Ca2SbF (P4/mmm)

Ca2SbF was modelled from Ba2SbF (P4/mmm; itself a randomly generated crystal) by replacing Ba by Ca.

Structure relaxed by PBEsol in the program Quantum ESPRESSO. Also run on that structure: r2SCAN (VASP). Relaxed separately: the machine-learned potential SevenNet-0 and PBE (GPAW).

Computing times, on virtual CPUs of a shared server
Method | k-points | One run
PBEsol (Quantum ESPRESSO) | 7×7×8 | 2.1 min on 1 CPU
PBE (GPAW) | 7×7×8 | not given
r2SCAN (VASP) | 7×7×8 | not given
SevenNet-0 | n/a | under 1 s on 1 CPU
One run is the wall time to compute the 4-atom cell from scratch, at fixed geometry with those k-points, plus any analysis of its bands, orbitals and charges, which differs between methods.

Property | Method and value
Band gap (eV) | PBEsol gives 0.05, r2SCAN gives 0.36, PBE gives 0.25
Formation energy (eV/atom) | PBEsol gives −2.083, SevenNet-0 gives −2.051
Volume per atom (Å³) | PBEsol gives 24.13, SevenNet-0 gives 25.48, PBE gives 25.35
Bulk modulus (GPa) | PBEsol gives 49, SevenNet-0 gives 43
Shear modulus (GPa) | PBEsol gives 34, SevenNet-0 gives 20
Debye temperature from elasticity (K) | PBEsol gives 341, SevenNet-0 gives 265

The PBEsol gap is so narrow that the bands may be crossed or inverted.

At 0 K, SevenNet-0 finds no imaginary vibration in a supercell of 64 atoms.

The crystal is tetragonal (P4/mmm). Its primitive cell in fractional coordinates:
a, b, c = 4.812, 4.812, 4.168 Å; α, β, γ = 90°, 90°, 90°
F 0 0 0
Sb 0.5 0.5 0.5
Ca 0.5 0 0
Ca 0 0.5 0

Ca has 2 F at 2.41 and 4 Sb at 3.18 Å.